Relaxed structures: amorphous SiO2/HfO2 with an oxide layer of 50% Ag and 50% C

Each slab has the added oxide between SiO2 below and HfO2 above. Learned potentials melted, quenched and relaxed it. DFT then relaxed only its middle, for up to 12 steps.

A slab (Ag4C4Hf24O106Si24), relaxed in r2SCAN:
162
Lattice="10.5 0 0 0 10.5 0 0 0 29" pbc="T T F"
O 4.412 6.795 5.093
O 7.144 5.593 5.194
O 6.762 8.245 5.232
O 9.366 8.758 5.241
O 7.743 0.365 5.427
O 1.712 7.989 5.423
O 1.966 5.513 5.629
Si 6.051 6.814 5.608
O 9.973 4.476 5.675
Si 2.872 6.86 5.813
Si 7.913 9.271 5.821
O 7.751 3.126 5.972
Si 8.308 4.665 5.998
O 5.55 1.588 6.102
Si 0.274 8.526 6.061
Si 7.18 1.645 6.302
Si 0.908 4.649 6.535
O 0.64 10.018 6.552
O 3.124 0.401 6.653
O 1.903 3.441 7.058
Si 4.538 0.977 7.22
O 5.881 6.712 7.22
O 10.245 7.582 7.26
O 8.402 5.485 7.395
O 3.268 7.054 7.391
Si 1.796 0.036 7.523
O 7.734 9.245 7.47
O 4.245 4.676 7.595
O 7.498 1.3 7.88
O 0.429 5.288 7.967
Si 4.544 6.226 7.978
Si 9.655 6.299 8.045
Si 3.195 3.532 8.07
O 5.365 10.351 8.071
O 4.045 2.17 8.178
O 1.057 1.199 8.418
Si 6.973 10.341 8.429
O 2.264 9.379 8.569
O 8.075 3.581 9.428
O 4.859 6.463 9.525
O 2.916 3.959 9.594
O 9.2 6.532 9.563
C 6.998 3.297 9.749
Si 0.394 1.549 9.81
O 7.326 10.031 9.943
O 0.426 3.126 10.032
O 9.426 1.006 10.051
O 5.915 3.02 10.056
Si 1.972 9.474 10.222
O 0.67 8.648 10.661
O 1.52 0.679 10.793
Si 8.333 0.266 10.999
O 7.055 5.846 11.033
Si 8.69 6.062 11.037
Si 5.439 6.194 11.017
O 3.289 9.117 11.017
Si 3.128 4.122 11.184
Si 0.355 3.888 11.48
O 9.474 4.707 11.562
O 4.447 4.994 11.563
O 1.698 4.804 11.665
O 5.263 7.569 11.827
O 7.441 1.266 11.882
O 3.103 2.624 11.863
O 9.142 9.742 11.892
O 9.252 7.213 12.005
Si 10.198 8.534 12.033
O 5.326 10.244 12.117
Si 4.43 8.914 12.189
Si 1.903 1.619 12.331
O 0.555 2.574 12.47
Si 6.272 0.775 12.956
O 0.598 8.626 13.323
O 2.12 0.546 13.418
O 3.789 8.71 13.639
O 5.629 1.957 13.749
O 7.098 10.185 13.929
O 7.276 5.148 13.971
O 3.763 5.415 14.452
O 9.115 0.388 14.58
Hf 2.105 9.177 14.563
C 7.397 4.341 14.787
C 7.931 0.147 14.881
C 2.973 4.781 15.003
O 2.178 4.086 15.515
Ag 4.61 2.028 15.605
O 7.544 3.523 15.608
O 2.015 7.606 15.731
Ag 4.921 9.787 15.925
O 7.383 0.28 16.009
Ag 10.446 1.269 16.009
O 2.673 10.385 16.06
O 3.562 2.217 17.525
O 7.423 5.628 17.484
O 3.331 5.618 17.609
O 0.788 5.501 17.716
Hf 2.068 7.223 17.651
O 6.152 9.107 17.732
O 1.045 2.025 17.773
O 6.247 2.067 17.772
O 8.777 2.073 17.787
O 8.684 9.093 17.826
O 0.934 9.181 17.777
Hf 2.321 0.273 18.023
Hf 7.603 0.374 18.12
Hf 7.489 3.705 18.14
Hf 2.385 3.845 18.116
Hf 7.46 7.479 18.195
O 3.421 8.59 18.334
Hf 10.198 2.079 19.329
Hf 4.893 2.18 19.311
Hf 10.184 9.087 19.304
O 3.822 0.401 19.381
O 9.065 3.96 19.358
Hf 10.288 5.581 19.411
Ag 4.564 5.884 19.374
O 9.047 7.192 19.385
Hf 4.98 9.188 19.395
O 9.065 0.349 19.572
O 3.619 3.651 19.61
O 1.107 7.304 19.714
O 1.075 0.339 19.77
O 6.342 0.31 19.774
O 6.388 3.682 19.769
O 1.054 3.808 19.765
O 6.301 7.526 19.796
O 5.178 2.08 21.477
O 10.432 2.079 21.453
O 5.178 5.579 21.476
O 10.431 5.577 21.453
O 5.177 9.079 21.477
O 10.431 9.078 21.453
O 2.46 2.072 21.662
O 7.705 2.081 21.66
O 2.459 5.574 21.659
O 7.704 5.579 21.661
O 2.46 9.075 21.662
O 7.703 9.08 21.663
Hf 1.346 0.323 21.941
Hf 1.346 3.823 21.938
Hf 1.345 7.324 21.938
Hf 6.59 0.33 21.958
Hf 6.59 3.829 21.959
Hf 6.59 7.328 21.958
Hf 9.182 2.078 23.04
Hf 9.182 5.577 23.04
Hf 9.181 9.078 23.04
Hf 3.925 2.073 23.06
Hf 3.924 5.573 23.058
Hf 3.926 9.073 23.06
O 5.221 0.327 23.432
O 10.473 0.328 23.408
O 5.221 3.827 23.434
O 10.476 3.825 23.409
O 5.221 7.325 23.433
O 10.475 7.329 23.407
O 2.777 0.323 23.481
O 8.034 0.331 23.475
O 2.778 3.823 23.476
O 8.036 3.83 23.476
O 2.777 7.323 23.476
O 8.036 7.328 23.475

A slab (Ag4C4Hf24O106Si24), relaxed in r2SCAN:
162
Lattice="10.5 0 0 0 10.5 0 0 0 29" pbc="T T F"
O 4.008 6.889 5.039
O 0.987 2.714 5.177
O 1.86 5.415 5.165
O 1.375 8.033 5.223
O 0.278 0.039 5.37
O 5.607 4.732 5.409
O 6.736 7.254 5.424
Si 2.464 6.873 5.636
O 9.162 8.438 5.577
Si 5.41 6.345 5.733
O 5.872 1.86 5.76
Si 0.933 4.253 5.799
O 9.908 4.815 5.904
Si 0.179 8.973 5.876
Si 1.073 1.298 6.029
O 6.916 9.828 6.023
O 2.594 0.757 6.25
Si 6.163 3.413 6.226
O 7.766 3.491 6.245
Si 7.649 8.38 6.215
Si 6.219 0.589 6.757
Si 8.824 4.387 7.045
O 1.383 4.031 7.328
O 5.21 6.527 7.332
O 2.664 7.051 7.256
O 4.829 0.07 7.453
O 0.377 8.959 7.474
O 0.527 1.597 7.559
Si 3.307 0.58 7.705
O 5.564 3.476 7.727
O 8.032 5.595 7.725
O 7.77 8.082 7.825
O 7.292 1.156 7.869
Si 3.836 6.4 8.183
O 3.392 2.081 8.327
Si 0.557 3.048 8.307
O 9.531 3.603 8.285
O 3.46 4.846 8.305
Si 4.21 3.451 8.591
O 2.446 10.055 8.667
Si 7.931 6.81 8.778
Si 1.099 9.18 8.91
Si 7.297 0.662 9.457
O 9.356 6.643 9.477
O 4.12 7.198 9.544
O 1.238 7.72 9.681
O 1.127 3.262 9.794
O 5.734 0.373 9.876
O 6.757 6.963 9.907
O 8.149 9.797 9.85
O 0.196 10.081 9.909
O 4.809 3.655 10.102
Si 0.043 6.939 10.511
O 7.833 1.745 10.551
Si 5.337 7.328 10.604
Si 9.458 9.628 10.853
O 2.869 5.061 11.037
Si 1.515 4.179 11.084
O 0.451 5.474 11.163
O 5.131 8.792 11.34
Si 4.378 4.583 11.363
O 9.845 8.127 11.435
Si 5.262 10.478 11.375
O 5.121 6.045 11.667
O 4.013 0.948 11.844
O 9.164 0.102 12.106
Si 7.929 1.2 12.124
O 1.96 2.95 12.125
O 6.522 0.301 12.365
O 4.438 3.554 12.608
O 1.575 10.129 12.646
Si 3.381 2.267 12.697
O 8.091 2.308 13.214
Ag 4.106 7.419 13.502
O 1.497 6.767 13.594
O 7.254 7.535 13.709
C 1.062 9.867 13.655
O 10.447 4.034 14.017
O 3.254 1.86 14.23
C 7.272 6.482 14.204
C 0.555 6.768 14.283
C 10.474 2.953 14.441
Ag 5.413 0.165 14.581
Ag 6.736 2.542 14.71
O 7.265 5.429 14.688
O 0.552 9.575 14.656
O 3.99 9.085 14.806
O 0.03 1.883 14.881
O 10.073 6.757 14.895
O 5.391 2.976 16.137
Hf 3.477 2.13 16.247
O 1.935 7.439 16.362
Hf 3.172 8.975 16.602
O 2.374 0.381 16.768
O 2.17 3.409 16.793
Ag 6.473 0.087 17.13
O 4.888 8.87 17.624
O 4.478 1.8 18.04
O 10.246 5.422 18.041
O 10.104 8.851 18.018
O 0.041 2.013 18.15
O 5.13 4.973 18.061
Hf 0.997 7.221 18.091
O 7.547 1.711 18.171
Hf 6.056 3.229 18.2
Hf 0.901 0.034 18.358
Hf 1.118 3.895 18.433
O 2.14 8.844 18.503
O 2.253 5.787 18.768
O 7.784 3.895 19.249
O 7.248 9.565 19.2
Hf 9.01 2.046 19.484
O 7.798 7.013 19.475
Hf 5.466 8.824 19.492
Hf 3.99 5.228 19.617
O 2.609 3.488 19.672
Hf 8.956 5.46 19.672
Hf 8.933 8.694 19.673
O 2.024 0.668 19.75
Hf 3.627 1.703 19.839
O 9.887 0.144 19.965
O 5.119 3.41 20.125
O 10.255 3.66 20.124
O 10.358 7.114 20.127
O 4.924 0.095 20.209
O 4.927 6.993 20.165
O 3.799 1.824 21.82
O 9.05 1.827 21.809
O 3.799 5.323 21.82
O 9.053 5.329 21.806
O 3.795 8.831 21.821
O 9.049 8.838 21.806
O 1.081 1.828 22.012
O 6.327 1.825 22.014
O 1.082 5.326 22.008
O 6.327 5.329 22.006
O 1.079 8.83 22.013
O 6.325 8.829 22.007
Hf 5.211 0.077 22.303
Hf 10.465 0.08 22.294
Hf 5.214 3.576 22.3
Hf 10.467 3.576 22.291
Hf 5.213 7.077 22.301
Hf 10.469 7.078 22.289
Hf 2.551 1.825 23.406
Hf 7.805 1.826 23.397
Hf 2.55 5.323 23.404
Hf 7.804 5.329 23.391
Hf 2.549 8.827 23.407
Hf 7.802 8.829 23.392
O 1.403 0.078 23.827
O 3.847 0.076 23.782
O 6.657 0.075 23.825
O 9.098 0.08 23.769
O 1.403 3.577 23.827
O 3.847 3.573 23.776
O 6.658 3.581 23.822
O 9.098 3.579 23.762
O 1.406 7.075 23.822
O 3.848 7.076 23.776
O 6.659 7.079 23.82
O 9.1 7.081 23.759

A slab (Ag4C4Hf24O106Si24), relaxed in r2SCAN:
162
Lattice="10.5 0 0 0 10.5 0 0 0 30" pbc="T T F"
O 7.545 0.778 5.443
O 10.329 0.141 5.559
O 1.851 8.677 5.671
O 4.796 1.503 5.787
O 2.276 0.732 5.937
O 2.401 5.958 5.889
O 6.737 3.185 5.955
Si 8.825 0.057 6.172
Si 6.364 1.635 6.2
O 4.416 7.71 6.173
O 8.548 8.969 6.167
Si 2.773 7.508 6.325
Si 1.202 10.078 6.265
O 2.776 3.269 6.447
O 6.147 5.694 6.367
Si 3.366 1.736 6.554
O 0.393 4.509 6.903
Si 2.027 4.667 6.857
Si 6.69 4.343 7.068
O 9.346 6.672 7.108
Si 5.548 6.995 7.129
Si 8.456 7.984 7.433
O 8.212 4.478 7.611
O 6.854 7.806 7.641
O 8.913 0.657 7.704
Si 9.656 5.201 7.719
O 6.475 1.238 7.783
O 2.497 7.604 7.924
O 0.888 9.844 7.855
O 3.584 1.217 8.07
O 5.593 3.934 8.21
O 2.55 5.073 8.345
O 4.798 6.534 8.489
O 9.142 8.653 8.737
Si 7.773 1.135 8.766
Si 3.217 6.475 8.835
Si 0.05 9.358 9.157
O 10.115 5.268 9.266
O 8.222 2.52 9.439
Si 3.984 0.941 9.58
Si 5.322 3.558 9.777
O 7.35 0.107 9.931
O 5.193 1.949 10.007
O 10.107 0.176 10.076
O 4.44 9.957 10.116
O 3.903 4.069 10.34
O 2.613 1.276 10.366
O 2.935 6.776 10.374
O 0.747 8.724 10.493
O 6.571 4.099 10.675
Si 10.383 4.976 10.841
Si 7.898 3.171 10.889
O 1.355 4.338 11.085
O 9.191 3.993 11.378
Si 7.442 0.363 11.519
Si 2.873 4.081 11.601
Si 10.469 9.931 11.563
O 10.307 6.307 11.747
Si 4.649 9.65 11.717
O 7.477 1.956 11.888
Si 3.267 6.9 11.941
Si 2.438 1.157 11.967
O 4.417 8.067 12.091
O 8.818 10.281 12.138
O 6.162 10.076 12.176
O 0.985 0.553 12.296
O 3.594 0.116 12.516
O 2.788 2.692 12.481
O 3.498 5.348 12.459
O 10.435 8.764 12.827
Si 0.434 7.246 12.909
O 2.045 7.351 12.866
Ag 8.491 9.409 14.067
O 6.043 6.658 14.268
O 10.493 6.608 14.351
C 5.453 7.506 14.792
O 4.855 8.346 15.333
O 8.322 8.148 15.725
O 8.095 4.859 15.754
Hf 9.3 6.551 15.881
O 1.271 0.457 16.045
O 3.159 3.583 15.953
O 6.033 4.176 16.307
C 7.002 4.959 16.441
C 3.242 4.59 16.501
Ag 6.129 2.109 16.636
C 2.203 0.6 16.699
Ag 7.403 9.651 16.711
O 3.285 5.622 17.057
O 6.935 5.968 17.275
O 3.166 0.759 17.357
O 10.279 6.674 17.554
O 6.185 0.384 17.834
Ag 5.277 9.072 18.464
O 4.81 7.18 19.149
O 8.542 2.339 19.235
O 1.468 4.909 19.207
O 1.302 10.254 19.241
O 1.409 2.25 19.287
O 4.922 4.606 19.263
O 8.632 10.294 19.255
O 8.57 5.209 19.367
Hf 3.285 5.95 19.444
Hf 6.567 6.043 19.356
Hf 10.401 6.242 19.458
Hf 6.914 1.086 19.621
O 4.902 1.754 19.599
Hf 10.194 1.122 19.699
Hf 3.02 1.067 19.763
O 1.967 7.397 19.843
O 7.34 7.718 19.937
O 10.085 7.881 20.582
Hf 8.492 3.77 20.813
Hf 1.358 9.017 20.813
Hf 8.4 9.052 20.828
Hf 4.973 3.458 20.904
Hf 1.4 3.671 20.857
O 6.8 2.6 21.039
O 10.186 2.544 21.142
O 3.102 2.526 21.158
O 3.216 5.092 21.249
O 6.66 5.091 21.208
O 3.014 10.24 21.213
O 6.868 10.38 21.217
O 10.29 5.071 21.275
O 10.219 10.355 21.313
O 8.454 3.903 22.949
O 1.444 9.153 22.946
O 4.953 9.151 22.946
O 8.463 9.153 22.946
O 1.451 3.901 22.954
O 4.952 3.901 22.951
O 1.451 1.18 23.14
O 4.952 1.177 23.142
O 8.454 1.18 23.137
O 1.45 6.427 23.142
O 4.951 6.426 23.143
O 8.452 6.429 23.138
Hf 3.199 0.066 23.429
Hf 6.705 0.064 23.428
Hf 10.202 0.061 23.431
Hf 3.199 5.312 23.436
Hf 6.702 5.313 23.433
Hf 10.2 5.31 23.434
Hf 1.451 2.646 24.536
Hf 4.953 2.648 24.533
Hf 8.454 2.646 24.531
Hf 1.449 7.9 24.53
Hf 4.952 7.899 24.53
Hf 8.454 7.899 24.529
O 3.202 3.941 24.909
O 6.704 3.941 24.904
O 10.198 3.939 24.907
O 3.198 9.192 24.898
O 6.704 9.191 24.898
O 10.203 9.19 24.909
O 3.201 1.5 24.957
O 6.703 1.499 24.956
O 10.202 1.496 24.959
O 10.199 6.747 24.958
O 3.2 6.752 24.958
O 6.702 6.751 24.956

A slab (Ag4C4Hf24O106Si24), relaxed in r2SCAN:
162
Lattice="10.5 0 0 0 10.5 0 0 0 29" pbc="T T F"
O 6.318 6.711 5.033
O 3.939 5.173 5.056
O 8.316 8.392 5.211
O 1.421 1.264 5.287
O 9.181 1.003 5.353
O 1.202 4.577 5.351
O 3.978 0.631 5.488
O 8.992 4.563 5.549
O 5.67 9.144 5.519
O 0.269 9.429 5.487
O 10.44 6.802 5.559
O 6.534 1.057 5.712
Si 5.37 5.598 5.724
Si 6.825 8.054 5.794
Si 0.126 0.5 5.87
O 6.305 4.277 5.881
Si 2.709 4.539 5.943
Si 9.786 8.22 5.918
Si 10.389 5.257 6.032
Si 5.329 0.082 6.162
Si 2.78 1.459 6.156
O 3.137 3.019 6.241
Si 7.97 1.132 6.434
Si 7.769 4.099 6.539
O 8.038 2.604 7.07
O 4.993 6.322 7.125
O 2.613 5.385 7.328
O 7.034 8.044 7.423
O 0.086 0.824 7.483
O 9.595 8.329 7.533
O 8.042 10.459 7.546
O 2.591 0.856 7.657
O 10.423 5.112 7.666
O 5.168 0.045 7.785
O 7.86 4.992 7.889
Si 8.206 8.943 8.112
Si 3.793 6.082 8.168
Si 1.27 0.757 8.584
Si 9.235 4.966 8.758
O 3.352 7.464 8.86
Ag 3.7 2.871 9.111
O 1.198 9.789 9.248
O 4.26 5.069 9.349
Si 4.963 0.141 9.418
O 1.104 1.887 9.726
O 9.281 6.298 9.689
O 8.311 8.772 9.711
O 9.33 3.71 9.767
O 3.642 0.837 9.938
O 6.254 0.988 9.993
O 5.059 9.11 10.013
O 5.813 3.631 10.327
Si 3.942 7.99 10.297
Si 9.16 7.658 10.548
Si 1.271 9.308 10.779
Si 5.082 5.101 10.88
Si 6.276 2.245 11.003
O 0.1 8.228 10.999
O 4.497 6.725 11.131
O 2.678 8.595 11.147
Si 1.17 1.707 11.349
Si 9.1 3.319 11.335
O 7.8 2.391 11.536
O 1.072 0.123 11.735
O 6.492 5.498 11.665
O 10.382 2.512 11.906
O 8.4 7.297 11.932
O 2.468 2.366 12.02
O 4.055 4.419 12.05
O 8.952 4.684 12.208
O 5.215 2.036 12.251
Si 7.848 5.85 12.377
Si 3.885 2.876 12.568
Ag 2.837 6.18 13.038
O 7.529 5.936 14.021
Ag 2.322 9.393 14.05
O 3.679 3.011 14.218
O 1.679 7.384 14.301
O 3.123 0.861 14.469
C 3.227 1.991 14.947
O 9.423 6.699 14.942
O 10.273 3.819 14.977
C 10.353 2.668 15.089
C 8.285 6.181 15.055
O 10.457 1.522 15.203
O 6.011 0.994 15.567
Hf 0.776 7.168 15.962
O 2.89 2.322 16.148
O 7.744 5.888 16.174
C 6.693 1.457 16.434
O 7.732 2.244 16.396
O 1.842 5.794 16.818
O 1.537 8.732 16.899
O 6.442 1.182 17.788
O 9.711 7.114 17.848
Ag 8.111 8.995 17.882
O 4.042 0.328 18.062
Hf 3.026 2.135 18.112
O 4.2 3.928 18.105
O 9.454 3.949 18.122
Hf 8.186 5.652 18.131
O 9.149 0.536 18.253
Hf 2.859 5.478 18.441
O 3.687 7.448 18.355
Hf 2.685 9.337 18.371
Hf 8.114 2.281 18.48
O 1.593 0.784 18.648
O 6.967 4.075 18.559
O 1.783 3.581 18.841
O 6.725 6.661 18.913
O 6.402 9.224 19.389
Hf 5.457 0.417 19.593
Hf 10.439 0.271 19.675
Hf 5.41 3.768 19.729
Hf 0.113 4.109 19.721
O 1.305 5.92 19.696
Hf 10.437 7.473 19.716
Hf 5.219 7.597 19.711
O 1.231 8.996 19.692
O 6.701 2.051 20.047
O 4.066 2.162 20.051
O 9.635 2.24 20.149
O 9.22 5.708 20.128
O 4.294 5.6 20.161
O 9.278 9.114 20.233
O 3.986 9.304 20.2
O 5.243 0.428 21.832
O 10.492 0.427 21.83
O 5.243 3.933 21.832
O 10.493 3.937 21.828
O 5.244 7.434 21.832
O 10.495 7.434 21.829
O 2.716 0.437 22.026
O 7.965 0.438 22.026
O 2.716 3.937 22.027
O 7.964 3.937 22.024
O 2.716 7.436 22.025
O 7.967 7.435 22.025
Hf 3.83 2.187 22.318
Hf 9.079 2.188 22.315
Hf 3.831 5.688 22.315
Hf 9.081 5.687 22.313
Hf 3.831 9.187 22.315
Hf 9.081 9.187 22.313
Hf 1.245 0.434 23.414
Hf 6.495 0.434 23.416
Hf 1.244 3.936 23.414
Hf 6.496 3.936 23.416
Hf 1.245 7.435 23.414
Hf 6.497 7.435 23.416
O 2.393 2.186 23.842
O 5.202 2.186 23.79
O 7.643 2.188 23.842
O 10.453 2.188 23.784
O 2.393 5.686 23.84
O 5.202 5.69 23.788
O 7.644 5.684 23.84
O 10.452 5.688 23.786
O 2.392 9.186 23.839
O 5.203 9.187 23.788
O 7.644 9.185 23.838
O 10.452 9.186 23.786

A slab (Ag4C4Hf24O106Si24), relaxed in r2SCAN:
162
Lattice="10.5 0 0 0 10.5 0 0 0 30" pbc="T T F"
O 1.486 5.811 5.447
O 1.448 0.438 5.741
O 2.027 2.975 5.703
O 0.643 8.482 5.804
O 9.312 0.175 6.122
O 3.98 1.221 6.119
O 10.128 4.132 6.2
Si 1.259 4.335 6.161
O 6.756 0.891 6.284
Si 2.407 1.551 6.437
Si 1.515 7.2 6.356
O 5.111 9.277 6.365
Si 0.287 9.986 6.363
O 3.102 7.544 6.57
Si 5.26 0.381 6.689
Si 8.188 0.898 7.096
Si 4.492 8.036 7.248
O 8.543 2.497 7.423
O 7.865 5.227 7.377
O 5.612 6.841 7.444
Si 9.067 4.085 7.456
O 1.867 4.511 7.664
O 0.76 6.857 7.763
O 0.387 9.993 7.986
O 2.063 1.444 8.067
Si 6.961 6.324 8.242
O 5.217 0.581 8.29
O 8.077 10.421 8.441
Si 0.943 5.465 8.584
O 10.018 4.666 8.707
O 7.754 7.709 8.675
O 4.125 8.691 8.705
Si 0.948 0.635 8.988
Si 7.732 9.183 9.424
Si 4.861 9.972 9.398
O 6.44 5.571 9.61
O 0.195 1.901 9.718
O 1.642 5.685 9.986
O 6.25 9.429 10.044
O 1.27 10.128 10.249
O 3.846 0.106 10.409
O 8.833 9.371 10.597
O 4.144 6.078 10.827
Si 5.626 5.441 11.018
Si 2.576 6.309 11.136
Si 0.566 2.134 11.316
O 2.216 7.872 11.274
O 2.172 1.929 11.409
O 5.534 3.906 11.527
Si 1.541 9.274 11.61
Si 3.303 0.826 11.73
O 10.036 1.074 11.993
Si 9.323 10.104 11.96
O 0.429 3.523 12.144
O 6.444 6.326 12.121
O 4.573 1.534 12.322
O 0.093 9.113 12.399
O 2.14 5.576 12.483
O 2.541 10.146 12.55
Si 5.409 2.832 12.75
O 8.056 10.244 12.918
O 6.91 2.225 13.013
Si 1.158 4.548 13.25
C 6.978 6.341 13.373
O 7.693 7.307 13.626
Ag 8.611 3.755 13.672
Si 7.206 0.783 13.856
O 10.365 5.245 13.895
Ag 9.953 7.427 13.875
O 4.632 3.408 14.008
O 6.703 5.357 14.15
O 2.13 3.98 14.418
O 5.912 0.17 14.481
O 2.971 7.741 14.519
O 8.313 1.343 14.932
Si 3.62 3.981 15.147
O 1.498 10.284 15.437
C 2.752 7.515 15.626
O 4.367 5.337 15.667
O 5.913 8.04 15.731
C 6.951 8.557 15.793
O 7.979 9.101 15.882
O 6.711 3.204 16.046
Ag 9.8 5.131 16.044
Ag 5.088 0.738 16.335
Si 7.921 2.12 16.294
C 1.652 0.415 16.403
O 3.436 3.014 16.417
Hf 6.319 5.094 16.416
O 7.867 6.326 16.656
O 2.442 7.325 16.742
O 9.19 2.993 16.761
O 1.784 1.038 17.373
O 7.597 1.146 17.572
O 4.633 1.464 18.322
O 4.909 4.846 18.252
Hf 3.495 3.145 18.43
O 7.417 4.658 18.387
O 2.289 4.845 18.431
O 4.647 8.048 18.401
O 9.894 8.33 18.369
O 9.956 4.884 18.45
O 7.387 8.355 18.463
Hf 8.483 6.606 18.628
O 9.853 1.226 18.665
Hf 3.549 6.468 18.747
Hf 8.592 10.024 18.662
Hf 8.797 3.077 18.787
O 1.908 2.735 19.65
O 1.738 9.956 19.733
O 1.889 6.809 19.847
Hf 0.806 4.869 19.882
Hf 5.898 8.39 19.89
O 7.098 10.272 19.931
Hf 0.79 1.135 20.023
Hf 5.701 1.228 19.977
O 7.143 2.802 20.006
Hf 6.093 4.679 19.99
Hf 0.604 8.354 19.992
O 7.065 6.51 20.092
O 4.579 3.138 20.357
O 9.97 3.172 20.437
O 4.563 6.365 20.441
O 9.867 6.523 20.403
O 9.719 9.949 20.46
O 4.672 10.015 20.502
O 0.505 1.286 22.079
O 5.758 1.277 22.091
O 0.507 4.784 22.083
O 5.762 4.779 22.089
O 0.509 8.28 22.084
O 5.762 8.271 22.094
O 3.231 1.272 22.275
O 8.478 1.287 22.283
O 3.232 4.771 22.277
O 8.48 4.788 22.288
O 3.236 8.27 22.282
O 8.48 8.283 22.286
Hf 4.348 3.023 22.568
Hf 9.593 3.036 22.568
Hf 4.35 6.52 22.572
Hf 9.595 6.535 22.572
Hf 4.348 10.023 22.573
Hf 9.593 10.036 22.566
Hf 1.758 1.274 23.663
Hf 7.01 1.281 23.677
Hf 1.759 4.772 23.666
Hf 7.009 4.782 23.678
Hf 1.76 8.272 23.667
Hf 7.011 8.279 23.681
O 0.466 3.031 24.039
O 5.715 3.031 24.046
O 0.464 6.53 24.045
O 0.462 10.035 24.037
O 2.907 3.02 24.09
O 8.158 3.033 24.099
O 2.904 6.519 24.091
O 5.712 6.523 24.054
O 8.157 6.535 24.104
O 2.903 10.022 24.09
O 5.712 10.029 24.052
O 8.155 10.033 24.096

A slab (Ag4C4Hf24O106Si24), relaxed in r2SCAN:
162
Lattice="10.5 0 0 0 10.5 0 0 0 30" pbc="T T F"
O 3.78 10.468 5.435
O 1.109 0.936 5.514
O 9.047 0.356 5.724
O 6.567 9.819 5.694
O 8.426 7.992 5.852
Si 2.573 0.771 6.194
Si 8.095 9.594 6.226
Si 10.237 1.318 6.349
O 10.096 2.97 6.359
O 6.473 6.124 6.351
Si 5.128 10.182 6.359
O 3.135 2.263 6.533
O 8.878 5.301 6.598
Si 7.968 6.648 6.708
O 5.051 3.951 6.878
O 5.435 1.147 7.041
O 4.681 8.892 7.244
Si 4.541 2.48 7.329
Si 9.962 4.317 7.321
Si 5.628 5.337 7.501
O 0.673 5.413 7.601
O 2.347 10.496 7.63
O 8.275 9.634 7.839
O 10.433 0.871 7.903
O 2.32 7.533 8.019
O 4.578 6.407 8.109
O 7.896 7.128 8.277
Si 3.906 7.888 8.258
Si 0.96 6.769 8.494
O 10.276 7.886 8.482
Si 1.273 0.52 8.734
O 6.603 4.826 8.7
O 9.624 3.639 8.768
Si 8.754 8.41 8.79
O 4.354 2.448 8.936
O 1.96 1.807 9.448
O 2.929 4.645 9.705
O 8.742 0.884 9.771
O 3.967 8.381 9.79
Si 8.986 2.511 9.855
O 0.939 9.996 9.893
Si 3.461 1.794 10.114
O 7.482 3.019 10.136
O 1.022 6.44 10.102
Si 6.848 4.477 10.249
O 8.379 8.886 10.308
O 3.936 0.324 10.544
Si 1.868 5.291 10.799
O 5.425 4.648 10.945
Si 3.896 4.348 11.011
Si 8.662 10.352 11.042
Si 3.784 9.303 11.13
O 9.863 2.447 11.177
O 3.664 2.792 11.386
O 1.014 4.13 11.44
O 7.661 5.274 11.485
Si 1.058 10.263 11.51
Ag 6.35 7.27 11.738
O 3.108 5.498 11.902
O 2.288 9.26 11.867
O 10.009 10.043 11.95
O 1.472 1.271 11.971
O 7.542 0.408 12.084
Si 0.642 2.695 12.108
O 4.871 8.811 12.184
O 8.012 2.966 12.779
Si 7.715 4.528 13.027
Si 7.505 1.504 13.313
O 0.483 2.989 13.649
Ag 4.087 7.554 13.731
O 8.926 5.233 13.803
O 6.02 1.881 13.918
O 6.303 4.539 13.867
O 7.321 8.398 13.989
O 1.539 5.937 14.269
O 8.496 1.026 14.484
C 8.272 8.276 14.633
O 2.953 0.056 14.683
Hf 0.032 4.57 14.794
Si 5.889 3.247 14.869
C 2.437 5.624 15.152
O 9.257 8.148 15.245
O 3.515 6.242 15.31
C 2.655 0.817 15.496
O 4.514 3.383 15.648
O 2.105 4.592 15.891
O 7.107 3.133 15.958
O 10.046 3.057 16.128
O 2.333 1.564 16.335
Hf 8.388 1.751 16.344
O 10.147 5.579 16.528
O 7.373 0.189 16.945
O 0.732 8.168 16.92
O 7.419 7.687 17.24
Ag 5.232 6.896 17.263
Hf 3.446 3.558 17.41
Hf 9.331 7.214 17.544
Hf 10.245 3.971 17.914
C 1.39 7.881 17.973
O 2.626 8.073 18.127
O 9.043 2.318 18.349
O 4.2 5.102 18.348
O 4.345 2.176 18.449
O 1.583 3.559 18.422
Hf 7.029 9.439 18.359
O 9.061 5.487 18.683
O 5.118 8.987 18.715
O 9.004 8.918 18.784
O 0.641 7.331 18.928
O 6.828 0.633 19.697
O 6.519 6.09 19.886
Hf 3.534 8.959 19.942
O 1.612 9.553 20.029
Hf 5.185 1.878 20.207
Hf 8.353 1.898 20.212
O 6.797 3.223 20.29
Hf 4.749 5.417 20.251
Hf 10.318 8.917 20.371
Hf 8.227 5.403 20.472
Ag 1.475 2.655 20.617
O 4.111 0.215 20.806
O 9.387 0.192 20.832
O 9.319 3.652 20.801
O 3.864 7.131 20.781
O 4.085 3.586 20.852
O 9.221 7.113 20.884
O 0.192 1.884 22.488
O 5.445 1.884 22.493
O 0.195 5.38 22.486
O 5.444 5.385 22.494
O 0.194 8.881 22.488
O 5.447 8.881 22.492
O 2.919 1.887 22.69
O 8.165 1.885 22.681
O 2.917 5.387 22.688
O 8.167 5.388 22.681
O 2.917 8.888 22.69
O 8.169 8.885 22.682
Hf 4.033 0.137 22.981
Hf 9.282 0.137 22.969
Hf 4.033 3.638 22.978
Hf 9.282 3.636 22.968
Hf 4.031 7.139 22.98
Hf 9.283 7.136 22.968
Hf 1.446 1.885 24.074
Hf 6.699 1.883 24.075
Hf 1.445 5.384 24.074
Hf 6.7 5.386 24.075
Hf 1.444 8.885 24.075
Hf 6.701 8.882 24.075
O 0.153 0.135 24.443
O 0.152 3.636 24.442
O 0.152 7.136 24.443
O 5.405 7.14 24.45
O 2.593 0.136 24.505
O 5.407 0.135 24.45
O 7.848 0.134 24.497
O 2.594 3.636 24.502
O 5.406 3.638 24.451
O 7.846 3.636 24.494
O 2.591 7.136 24.503
O 7.848 7.134 24.498
